Relaxed structures from a DFT study of these cases:
- an O vacancy near the interface of amorphous Al2O3 on amorphous InGa3Zn2O8
- an O vacancy with added NH near the interface of amorphous Al2O3 on amorphous InGa3Zn2O8

They can include metastable forms and reference structures, such as a clean host or a free molecule. Learned potentials proposed many of the starting structures, and made any amorphous part.

A periodic cell (Al52Ga30HIn10NO157Zn20, charge +1, net moment 1 μB), relaxed in r2SCAN:
271
Lattice="11 0 0 0 11 0 0 0 25.3497" pbc="T T T"
Ga 8.369 3.901 0.243
O 7.881 9.376 0.232
O 0.293 9.906 0.293
In 2.521 3.901 0.451
Zn 7.593 0.33 0.727
Zn 3.618 0.672 0.697
O 5.612 7.191 0.726
Ga 9.599 9.085 0.938
Ga 5.549 5.227 0.961
Ga 3.453 7.341 1.002
O 5.813 3.187 1.214
O 3.694 5.467 1.167
O 8.965 5.456 1.161
O 1.53 7.726 1.2
In 10.999 6.189 1.264
O 8.979 2.81 1.621
O 3.007 2.286 1.68
Zn 10.924 2.863 1.711
O 3.309 10.089 1.724
O 0.377 0.985 1.78
Zn 1.458 9.7 1.908
O 8.998 10.55 2.144
O 6.283 0.337 2.178
O 0.804 4.451 2.324
O 9.877 7.789 2.335
Ga 6.048 2.079 2.62
O 6.025 5.498 2.794
Zn 8.314 6.393 2.77
O 3.944 7.814 2.781
O 7.27 7.99 3.097
Ga 10.303 0.369 3.17
Zn 8.687 3.664 3.285
Ga 5.635 7.274 3.321
Ga 3.87 9.847 3.445
Ga 2.831 1.997 3.458
In 7.301 10.003 3.47
O 0.391 9.821 3.604
O 4.657 2.526 3.861
Zn 4.787 4.558 3.891
O 0.967 6.707 3.862
O 7.284 2.429 3.951
Ga 10.728 8.06 3.964
O 2.882 0.329 4.127
Ga 1.282 4.803 4.073
O 10.018 1.85 4.285
O 8.735 5.23 4.309
Zn 2.813 7.124 4.318
O 5.435 9.765 4.398
O 1.762 2.933 4.579
O 3.124 5.197 4.672
O 8.675 10.667 4.935
O 2.968 8.898 5.042
Zn 1.621 10.328 5.119
Ga 8.326 1.511 5.22
O 5.178 7.209 5.152
Ga 5.506 2.432 5.554
O 5.919 4.242 5.61
O 10.075 7.991 5.649
Zn 10.717 2.908 5.848
O 0.541 4.693 5.82
Ga 4.644 8.841 5.963
O 6.673 1.139 6.131
In 7.827 4.982 6.212
Zn 4.826 5.832 6.384
O 8.773 2.857 6.508
In 2.46 3.849 6.515
Zn 10.77 6.312 6.599
O 4.054 2.409 6.72
In 9.136 9.555 6.692
O 0.587 10.29 6.693
O 4.563 10.431 6.996
O 7.106 9.138 7.207
O 0.961 2.45 7.429
Ga 6.342 10.794 7.392
O 9.213 5.725 7.494
O 1.364 7.027 7.483
O 6.336 5.982 7.628
Zn 1.549 0.6 7.7
O 3.671 5.061 7.733
Ga 0.884 8.729 7.749
O 4.244 8.027 7.766
O 8.826 0.236 8.088
Ga 4.447 1.892 8.431
In 8.036 2.218 8.479
O 10.144 8.83 8.452
O 6.128 1.149 8.706
Zn 2.938 6.697 8.66
Ga 3.882 9.756 8.663
In 6.2 7.793 8.753
O 3.141 0.712 8.866
Ga 5.454 4.8 8.922
O 2.058 9.467 8.912
O 7.138 3.989 9.102
Ga 0.369 2.718 9.192
Zn 8.79 5.142 9.261
O 9.661 3.227 9.547
O 5.505 9.672 9.633
O 0.232 0.865 9.712
O 4.508 3.259 9.655
O 1.627 3.921 9.805
Ga 9.568 10.944 9.791
O 4.892 6.272 9.929
O 7.826 7.244 9.93
Ga 9.544 7.874 9.884
Zn 1.892 0.005 10.307
O 10.164 6.233 10.36
Zn 6.297 0.232 10.552
O 8.204 1.025 10.58
O 2.3 6.9 10.68
Ga 3.086 3.288 10.805
O 9.758 9.458 10.956
In 0.844 5.397 11.164
O 2.986 9.805 11.309
O 2.434 1.693 11.486
In 9.167 2.646 11.654
Ga 4.267 6.404 11.678
Zn 7.689 6.352 11.693
Ga 2.171 8.328 11.918
O 5.282 1.007 12.031
O 3.463 4.654 12.011
O 0.032 3.568 12.058
O 8.105 4.488 12.084
O 5.943 6.96 12.358
Zn 3.643 0.154 12.511
O 10.264 1.114 12.788
Ga 1.064 1.477 12.763
Ga 9.787 9.068 12.786
O 8.403 7.838 12.942
O 3.428 7.496 13.023
O 0.573 8.309 12.952
O 0.849 5.649 13.283
Ga 6.127 1.824 13.391
Ga 6.633 8.269 13.497
O 1.931 10.991 13.506
O 7.97 2.159 13.604
O 5.858 3.644 13.625
Al 7.612 4.106 13.744
Al 0.367 4.044 13.806
Zn 3.991 4.137 13.755
O 6.515 10.065 13.781
O 1.525 2.734 13.983
H 9.555 5.229 13.957
N 9.528 4.247 14.257
Al 0.721 7.073 14.261
O 9.688 10.047 14.34
Ga 9.389 0.963 14.513
O 7.4 5.636 14.722
Al 3.717 7.53 14.823
O 4.159 5.722 15.016
O 5.509 1.38 15.132
O 5.736 7.645 15.097
O 3.365 9.309 15.142
O 10.26 7.285 15.214
Al 1.997 10.466 15.166
O 2.062 6.872 15.345
Al 6.461 10.857 15.328
O 3.296 3.458 15.566
Al 5.832 5.823 15.626
O 10.528 2.007 15.713
Al 8.658 6.566 15.719
Al 1.561 2.528 15.79
O 0.823 4.296 15.758
Al 9.939 9.019 15.805
O 8.079 0.373 15.886
Al 2.529 5.181 15.874
O 2.299 0.95 16.061
O 8.268 8.306 16.074
O 0.633 9.673 16.054
Al 4.812 2.718 16.185
Al 9.896 3.558 16.428
O 5.852 4.153 16.476
O 5.74 9.834 16.541
O 9.06 5.158 16.742
Al 6.595 8.258 16.746
Al 4.082 9.359 16.782
O 8.178 2.863 16.905
O 6.832 6.401 17.111
O 4.148 7.642 17.065
Al 7.407 4.415 17.313
Al 8.053 1.205 17.465
O 2.643 5.308 17.618
O 4.376 1.953 17.675
O 2.909 10.193 17.666
O 1.605 2.607 17.761
Al 1.148 9.622 17.81
Al 2.745 1.023 17.937
O 10.375 3.474 18.21
Al 2.951 6.98 18.176
O 1.489 7.946 18.231
O 10.316 9.126 18.24
O 6.628 0.628 18.326
Al 1.332 4.348 18.43
O 9.463 0.833 18.471
O 6.937 8.542 18.469
O 0.987 0.253 18.603
Al 0.012 1.828 18.593
O 0.216 5.709 18.615
Al 7.358 6.841 18.916
O 7.651 4.774 19.029
Al 9.568 5.044 19.033
O 9.102 6.844 19.05
Al 10.856 7.438 18.984
Al 5.223 1.564 19.222
Al 6.471 10.072 19.401
Al 9.559 10.279 19.389
O 4.811 9.359 19.641
O 3.478 0.941 19.684
O 3.559 6.792 19.798
O 6.07 2.918 20.132
O 2.012 4.252 20.12
O 6.059 6.423 20.05
O 8.055 10.103 20.238
O 0.579 1.938 20.281
Al 1.093 0.177 20.508
Al 6.227 4.698 20.543
O 5.804 0.469 20.621
Al 5.012 7.832 20.629
O 2.183 9.747 20.596
O 9.893 4.691 20.729
O 0.286 7.481 20.706
Al 3.869 10.465 20.69
O 10.529 10.39 20.82
Al 3.054 5.515 20.878
Al 1.426 3.039 21.304
O 4.481 4.605 21.41
Al 6.67 1.81 21.495
Al 0.155 5.829 21.604
Al 1.823 8.166 21.559
O 6.371 8.572 21.578
O 3.699 8.223 21.881
Al 7.712 9.573 21.903
O 8.347 2.353 21.98
O 7.279 4.895 22.033
O 1.913 6.272 21.976
Al 8.95 4.208 22.18
O 1.127 0.431 22.297
O 2.806 2.454 22.285
O 0.546 4.012 22.437
O 4.02 10.93 22.492
Al 10.727 10.204 22.626
Al 4.24 3.405 22.696
O 9.199 9.065 22.734
O 7.2 0.111 22.846
O 9.868 6.036 22.806
O 5.726 2.465 22.855
Al 2.6 0.828 23.077
O 0.918 8.851 23.053
O 5.083 6.393 23.416
Al 8.544 1.372 23.476
Al 6.66 5.78 23.456
Al 4.301 7.919 23.488
Al 5.477 10.812 23.54
Al 9.331 7.485 23.575
O 10.044 0.489 23.894
O 9.334 3.752 23.956
Al 0.098 3.977 24.105
O 7.659 7.123 24.056
O 5.482 9.145 24.139
O 4.126 3.503 24.451
O 2.974 8.025 24.641
O 2.172 0.556 24.724
Al 5.775 2.599 24.785
O 6.708 4.587 24.831
Al 1.145 8.399 24.798
O 5.178 0.873 24.907
O 7.594 1.917 24.878
O 0.983 5.18 25.017
O 10.356 7.712 25.006
O 0.574 2.603 25.108
Al 6.663 8.207 25.086
Al 0.466 0.76 25.259

A periodic cell (Al52Ga30HIn10NO157Zn20, charge +1, net moment 1 μB), relaxed in r2SCAN:
271
Lattice="11 0 0 0 11 0 0 0 25.3497" pbc="T T T"
Ga 8.352 3.901 0.234
O 7.857 9.376 0.224
O 0.267 9.899 0.282
In 2.501 3.905 0.445
Zn 7.553 0.326 0.715
Zn 3.59 0.677 0.683
O 5.595 7.198 0.729
Ga 9.574 9.085 0.931
Ga 5.532 5.237 0.964
Ga 3.424 7.342 1.009
O 5.783 3.195 1.214
O 3.675 5.47 1.169
O 8.935 5.461 1.161
In 10.969 6.183 1.244
O 1.501 7.721 1.198
O 8.969 2.82 1.618
O 2.982 2.288 1.678
Zn 10.915 2.863 1.702
O 3.283 10.098 1.724
O 0.351 0.981 1.766
Zn 1.432 9.701 1.896
O 8.973 10.549 2.136
O 6.268 0.353 2.189
O 0.781 4.461 2.325
O 9.859 7.789 2.33
Ga 6.038 2.097 2.623
O 6.007 5.514 2.8
Zn 8.292 6.405 2.769
O 3.92 7.821 2.786
O 7.253 8.001 3.11
Ga 10.278 0.37 3.159
Zn 8.684 3.689 3.273
Ga 5.615 7.291 3.329
Ga 3.845 9.859 3.444
Ga 2.822 2.007 3.457
In 7.284 10.015 3.477
O 0.369 9.823 3.595
O 4.645 2.545 3.868
Zn 4.772 4.576 3.897
O 0.951 6.713 3.887
O 7.275 2.462 3.952
Ga 10.706 8.063 3.961
O 2.863 0.34 4.133
Ga 1.267 4.811 4.076
O 10.011 1.861 4.27
O 8.734 5.247 4.311
Zn 2.797 7.133 4.332
O 5.411 9.77 4.395
O 1.752 2.944 4.577
O 3.111 5.205 4.683
O 8.671 10.687 4.926
O 2.943 8.911 5.051
Zn 1.589 10.339 5.111
Ga 8.324 1.534 5.211
O 5.151 7.227 5.162
Ga 5.509 2.46 5.555
O 5.921 4.27 5.621
O 10.058 8.001 5.652
Zn 10.74 2.887 5.83
O 0.537 4.693 5.835
Ga 4.616 8.861 5.967
O 6.669 1.152 6.109
In 7.837 4.987 6.217
Zn 4.83 5.849 6.399
O 8.783 2.869 6.51
In 2.464 3.861 6.519
Zn 10.763 6.322 6.585
O 4.071 2.44 6.737
In 9.156 9.592 6.693
O 0.547 10.288 6.68
O 4.559 10.45 6.996
O 7.12 9.177 7.208
O 0.985 2.413 7.4
Ga 6.338 10.823 7.377
O 9.209 5.751 7.505
O 1.347 7.032 7.507
Zn 1.582 0.553 7.715
O 3.672 5.083 7.748
O 6.332 6.018 7.655
O 4.233 8.053 7.793
Ga 0.868 8.734 7.753
O 8.872 0.266 8.088
Ga 4.474 1.932 8.45
In 8.068 2.232 8.496
O 10.14 8.856 8.486
O 6.154 1.176 8.697
Zn 2.93 6.713 8.68
In 6.206 7.843 8.747
Ga 3.892 9.794 8.676
O 2.049 9.563 8.845
O 3.178 0.751 8.897
Ga 5.462 4.837 8.936
O 7.149 4.009 9.091
Ga 0.393 2.691 9.151
Zn 8.787 5.141 9.258
O 9.709 3.251 9.555
O 5.514 9.71 9.637
O 0.263 0.871 9.723
O 4.54 3.296 9.682
O 1.658 3.894 9.764
Ga 9.603 10.951 9.794
Ga 9.524 7.924 9.926
O 4.852 6.302 9.962
O 7.795 7.351 9.973
Zn 1.92 0.034 10.334
O 10.054 6.247 10.438
Zn 6.344 0.256 10.548
O 8.246 1.048 10.568
O 2.075 6.933 10.638
Ga 3.107 3.317 10.82
In 0.789 5.355 11.046
O 9.812 9.492 11.002
O 2.987 9.776 11.285
O 2.482 1.719 11.501
In 9.232 2.65 11.681
Zn 7.818 6.323 11.678
Ga 4.453 6.365 11.756
Ga 2.176 8.295 11.918
O 5.336 1.007 12.04
O 3.483 4.681 12.049
O 0.074 3.687 12.106
O 8.203 4.484 12.104
O 6.096 6.884 12.431
Zn 3.717 0.113 12.482
O 10.341 1.103 12.789
Ga 1.135 1.475 12.784
Ga 9.849 9.146 12.849
O 3.52 7.486 12.942
O 8.561 7.809 12.975
H 10.279 5.988 13.067
O 0.638 8.38 13.064
Ga 6.212 1.828 13.388
O 0.182 5.831 13.405
O 2.02 -0.001 13.486
O 8.053 2.043 13.562
O 5.999 3.653 13.647
Ga 6.793 8.215 13.562
Zn 4.12 4.097 13.749
Al 7.777 4.137 13.787
O 6.608 10.014 13.776
Al 0.203 4.034 13.935
O 1.431 2.748 14.008
O 9.712 10.05 14.442
Al 0.656 7.239 14.452
Ga 9.439 0.95 14.553
N 9.464 3.896 14.616
O 7.531 5.672 14.767
Al 3.792 7.514 14.757
O 4.236 5.706 14.98
O 5.563 1.353 15.109
O 5.762 7.625 15.09
O 3.396 9.282 15.099
Al 2.049 10.472 15.14
O 2.134 6.799 15.185
Al 6.511 10.823 15.313
O 3.372 3.419 15.506
O 10.3 7.335 15.519
Al 5.906 5.805 15.604
O 0.961 4.354 15.697
Al 1.575 2.539 15.796
Al 2.62 5.146 15.835
O 8.094 0.357 15.939
O 10.559 1.901 15.867
Al 8.693 6.558 15.884
O 2.341 0.958 16.035
Al 9.912 9.079 16.025
O 0.71 9.651 16.014
O 8.219 8.312 16.099
Al 4.864 2.683 16.165
Al 9.717 3.463 16.442
O 5.863 4.149 16.462
O 5.747 9.824 16.52
Al 4.095 9.353 16.745
Al 6.565 8.242 16.777
O 9.005 5.139 16.949
O 8.078 2.825 17.065
O 6.797 6.396 17.145
O 4.146 7.643 17.055
Al 7.337 4.402 17.413
Al 8.011 1.152 17.526
O 2.66 5.317 17.585
O 2.946 10.205 17.639
O 4.409 1.95 17.664
O 1.64 2.61 17.733
Al 1.204 9.64 17.757
Al 2.774 1.037 17.909
O 10.257 9.153 18.077
O 10.399 3.463 18.177
Al 2.946 6.983 18.161
O 1.478 7.965 18.199
O 6.593 0.571 18.37
Al 1.312 4.351 18.368
O 9.452 0.819 18.491
Al 0.014 1.81 18.529
O 6.902 8.533 18.501
O 0.991 0.239 18.561
O 0.214 5.726 18.561
Al 9.555 5.064 18.941
Al 10.849 7.436 18.93
Al 7.331 6.841 18.963
O 9.088 6.88 19.027
O 7.577 4.814 19.111
Al 5.217 1.551 19.23
Al 9.543 10.259 19.359
Al 6.443 10.04 19.457
O 4.769 9.36 19.647
O 3.469 0.951 19.668
O 3.52 6.802 19.793
O 6.048 2.911 20.137
O 1.974 4.255 20.082
O 6.021 6.446 20.099
O 0.571 1.918 20.233
O 8.057 10.104 20.243
Al 1.082 0.169 20.474
Al 6.21 4.704 20.552
Al 4.97 7.843 20.638
O 2.182 9.752 20.587
O 5.774 0.463 20.655
O 9.866 4.72 20.664
O 0.275 7.501 20.652
Al 3.857 10.487 20.689
O 10.542 10.33 20.769
Al 3.019 5.506 20.854
Al 1.385 3.038 21.262
O 4.446 4.604 21.404
Al 6.652 1.818 21.502
Al 0.117 5.843 21.541
Al 1.806 8.164 21.537
O 6.337 8.633 21.553
O 1.867 6.26 21.947
O 3.668 8.207 21.893
Al 7.7 9.593 21.909
O 8.334 2.357 21.975
O 7.265 4.889 22.039
Al 8.955 4.224 22.147
O 1.091 0.428 22.269
O 2.762 2.462 22.27
O 0.471 3.984 22.398
O 3.985 10.937 22.497
Al 10.713 10.195 22.597
Al 4.206 3.401 22.686
O 9.186 9.068 22.725
O 9.843 6.047 22.76
O 7.187 0.12 22.858
O 5.699 2.469 22.858
O 0.898 8.842 23.037
Al 2.558 0.835 23.06
O 5.073 6.399 23.422
Al 8.53 1.385 23.474
Al 6.646 5.773 23.455
Al 4.276 7.915 23.495
Al 5.452 10.817 23.533
Al 9.313 7.483 23.557
O 10.027 0.489 23.879
O 9.311 3.771 23.947
O 7.642 7.125 24.043
Al 0.078 3.968 24.082
O 5.458 9.148 24.132
O 4.095 3.497 24.444
O 2.949 8.024 24.647
O 2.142 0.555 24.71
Al 5.751 2.605 24.783
O 6.684 4.589 24.836
Al 1.121 8.394 24.787
O 5.167 0.872 24.913
O 7.577 1.928 24.879
O 0.961 5.173 24.999
O 10.334 7.703 24.993
O 0.55 2.601 25.096
Al 6.641 8.205 25.075
Al 0.436 0.756 25.245

A periodic cell (Al52Ga30HIn10NO157Zn20, charge +2), relaxed in r2SCAN:
271
Lattice="11 0 0 0 11 0 0 0 25.3497" pbc="T T T"
Ga 8.359 3.902 0.237
O 7.87 9.397 0.216
O 0.276 9.914 0.285
In 2.509 3.917 0.464
Zn 7.573 0.347 0.718
Zn 3.607 0.677 0.694
O 5.588 7.216 0.689
Ga 9.584 9.097 0.93
Ga 5.54 5.254 0.969
Ga 3.442 7.36 1.011
O 8.953 5.464 1.145
O 5.799 3.209 1.221
O 3.684 5.485 1.173
In 10.986 6.196 1.248
O 1.516 7.735 1.198
O 8.983 2.819 1.616
O 2.998 2.29 1.679
Zn 10.925 2.87 1.71
O 3.298 10.092 1.725
O 0.368 0.99 1.779
Zn 1.442 9.712 1.901
O 8.982 10.56 2.134
O 6.273 0.358 2.182
O 0.804 4.463 2.315
O 9.864 7.795 2.322
Ga 6.04 2.1 2.624
Zn 8.295 6.406 2.747
O 6.015 5.529 2.8
O 3.939 7.821 2.795
O 7.26 8.005 3.09
Ga 10.285 0.374 3.163
Zn 8.69 3.679 3.272
Ga 5.629 7.298 3.361
Ga 3.857 9.852 3.446
Ga 2.825 1.998 3.455
In 7.288 10.018 3.464
O 0.371 9.823 3.595
O 4.645 2.544 3.865
Zn 4.775 4.577 3.887
O 0.948 6.709 3.875
O 7.278 2.462 3.953
Ga 10.706 8.062 3.955
O 2.872 0.332 4.136
Ga 1.273 4.808 4.071
O 10.005 1.863 4.275
O 8.742 5.25 4.292
Zn 2.792 7.13 4.317
O 5.423 9.753 4.396
O 1.754 2.941 4.571
O 3.115 5.207 4.681
O 8.668 10.684 4.922
O 2.952 8.897 5.054
Zn 1.596 10.322 5.105
Ga 8.318 1.529 5.215
O 5.186 7.214 5.188
Ga 5.501 2.452 5.551
O 5.916 4.263 5.613
O 10.064 7.994 5.649
Zn 10.735 2.885 5.821
O 0.534 4.686 5.827
Ga 4.625 8.846 5.971
O 6.661 1.143 6.103
In 7.834 4.984 6.181
Zn 4.829 5.831 6.411
O 8.766 2.873 6.516
In 2.463 3.853 6.508
Zn 10.756 6.309 6.573
O 4.062 2.425 6.733
In 9.142 9.577 6.678
O 0.548 10.275 6.673
O 4.561 10.432 7.003
O 7.111 9.153 7.215
O 0.982 2.396 7.378
Ga 6.343 10.811 7.368
O 9.188 5.757 7.486
O 1.322 7.012 7.525
Zn 1.605 0.543 7.67
O 6.335 5.963 7.676
Ga 0.853 8.722 7.741
O 3.664 5.062 7.752
O 4.236 8.026 7.791
O 8.837 0.253 8.062
Ga 4.455 1.912 8.444
In 8.047 2.231 8.495
O 10.123 8.857 8.487
O 6.137 1.164 8.689
Zn 2.918 6.693 8.667
In 6.203 7.812 8.746
Ga 3.89 9.765 8.675
O 2.05 9.525 8.834
O 3.159 0.732 8.892
Ga 5.454 4.807 8.959
Ga 0.386 2.659 9.12
O 7.141 3.986 9.213
Zn 8.745 5.157 9.229
O 9.714 3.253 9.544
O 0.23 0.848 9.701
O 4.519 3.268 9.69
O 5.502 9.675 9.653
O 1.645 3.857 9.758
Ga 9.578 10.916 9.762
Ga 9.507 7.886 9.905
O 4.843 6.291 9.957
O 7.785 7.28 9.983
Zn 1.874 10.997 10.296
O 10.047 6.217 10.441
Zn 6.329 0.237 10.525
O 8.228 1.033 10.536
O 2.076 6.881 10.657
Ga 3.082 3.276 10.824
In 0.772 5.308 11.034
O 9.772 9.454 10.987
O 2.933 9.752 11.269
O 2.439 1.686 11.512
In 9.251 2.642 11.616
Zn 7.827 6.257 11.71
Ga 4.438 6.366 11.738
Ga 2.156 8.263 11.907
O 5.262 0.982 11.995
O 3.473 4.664 12.041
O 0.134 3.628 12.14
O 8.36 4.477 12.258
Zn 3.643 0.096 12.45
O 6.094 6.82 12.452
O 10.276 1.044 12.693
Ga 1.073 1.421 12.778
Ga 9.845 9.073 12.813
O 3.541 7.512 12.927
O 8.547 7.758 12.988
O 0.609 8.307 13.045
H 10.195 5.89 13.079
Ga 6.106 1.805 13.339
O 7.941 1.983 13.448
O 0.079 5.758 13.47
Ga 6.787 8.204 13.529
O 1.966 10.949 13.489
O 6.021 3.632 13.679
Zn 4.179 4.158 13.716
O 6.614 10.009 13.755
Al 7.824 3.979 13.861
Al 0.257 3.975 13.965
O 1.396 2.619 14.073
Ga 9.19 0.819 14.322
Al 0.63 7.18 14.44
O 9.674 10.001 14.402
N 9.582 3.605 14.74
Al 3.812 7.556 14.736
O 7.616 5.559 14.822
O 4.262 5.743 14.963
O 5.531 1.335 15.091
O 5.813 7.617 15.084
O 3.414 9.31 15.116
O 2.147 6.846 15.157
Al 2.048 10.484 15.156
Al 6.46 10.799 15.3
O 10.013 2.209 15.387
O 3.476 3.444 15.479
O 1.099 4.376 15.631
Al 5.947 5.807 15.58
O 10.317 7.333 15.555
Al 1.866 2.651 15.782
Al 2.682 5.233 15.823
O 8.035 0.356 15.912
Al 8.707 6.565 15.912
Al 9.916 9.079 16.024
O 0.675 9.717 16.03
O 2.33 0.981 16.052
O 8.233 8.306 16.135
Al 4.932 2.678 16.173
O 5.845 4.18 16.478
O 5.745 9.81 16.529
Al 9.558 3.544 16.596
Al 6.574 8.242 16.81
Al 4.096 9.359 16.778
O 8.97 5.18 17.039
O 4.156 7.648 17.052
O 7.971 2.86 17.154
O 6.783 6.398 17.17
Al 7.968 1.145 17.516
Al 7.255 4.475 17.497
O 2.686 5.348 17.579
O 2.921 10.216 17.628
O 4.414 1.954 17.659
O 1.643 2.654 17.707
Al 1.185 9.657 17.773
Al 2.776 1.037 17.928
O 10.274 9.163 18.098
O 10.378 3.439 18.177
Al 2.961 7.012 18.173
O 1.481 7.975 18.193
O 6.584 0.556 18.392
O 9.488 0.835 18.391
Al 1.357 4.392 18.378
O 0.205 5.724 18.545
O 6.915 8.543 18.532
O 1.003 0.275 18.575
Al 0.033 1.835 18.599
Al 9.546 5.106 18.997
Al 7.341 6.875 19.034
Al 10.865 7.447 18.95
O 9.1 6.909 19.088
Al 5.227 1.549 19.236
O 7.574 4.859 19.178
Al 9.569 10.301 19.346
O 4.725 9.379 19.596
Al 6.442 10.009 19.552
O 3.459 0.971 19.671
O 3.521 6.819 19.802
O 6.056 2.918 20.141
O 1.993 4.286 20.09
O 6.013 6.469 20.142
O 8.096 10.214 20.24
O 0.592 1.949 20.267
Al 1.11 0.188 20.497
Al 6.2 4.715 20.593
Al 4.953 7.875 20.613
O 2.188 9.764 20.587
O 5.748 0.471 20.67
O 9.898 4.716 20.686
O 0.308 7.49 20.663
Al 3.866 10.503 20.696
O 10.563 10.363 20.764
Al 3.04 5.532 20.882
Al 1.418 3.069 21.286
O 4.452 4.606 21.413
O 6.371 8.77 21.38
Al 6.662 1.818 21.513
Al 0.15 5.846 21.586
Al 1.822 8.185 21.552
O 3.693 8.249 21.89
Al 7.741 9.663 21.898
O 8.345 2.383 21.962
O 1.902 6.288 21.981
O 7.274 4.904 22.056
Al 8.954 4.237 22.155
O 1.108 0.446 22.282
O 2.78 2.473 22.282
O 0.52 4.027 22.417
O 3.989 10.953 22.504
Al 10.727 10.221 22.605
Al 4.219 3.412 22.705
O 9.2 9.089 22.715
O 7.201 0.168 22.845
O 9.848 6.053 22.773
O 5.711 2.482 22.866
O 0.908 8.862 23.04
Al 2.572 0.849 23.08
O 5.089 6.426 23.366
Al 8.564 1.448 23.483
Al 6.654 5.791 23.468
Al 4.283 7.932 23.497
Al 5.465 10.847 23.526
Al 9.325 7.503 23.556
O 10.04 0.514 23.88
O 9.329 3.743 23.939
O 7.648 7.155 24.024
Al 0.095 3.977 24.096
O 5.499 9.161 24.074
O 4.107 3.514 24.458
O 2.963 8.048 24.647
O 2.155 0.56 24.724
Al 5.758 2.617 24.796
O 6.694 4.613 24.843
Al 1.132 8.412 24.792
O 5.178 0.883 24.916
O 7.585 1.954 24.884
O 0.972 5.187 25.004
O 10.345 7.721 24.99
O 0.569 2.61 25.103
Al 6.655 8.231 25.066
Al 0.451 0.768 25.259
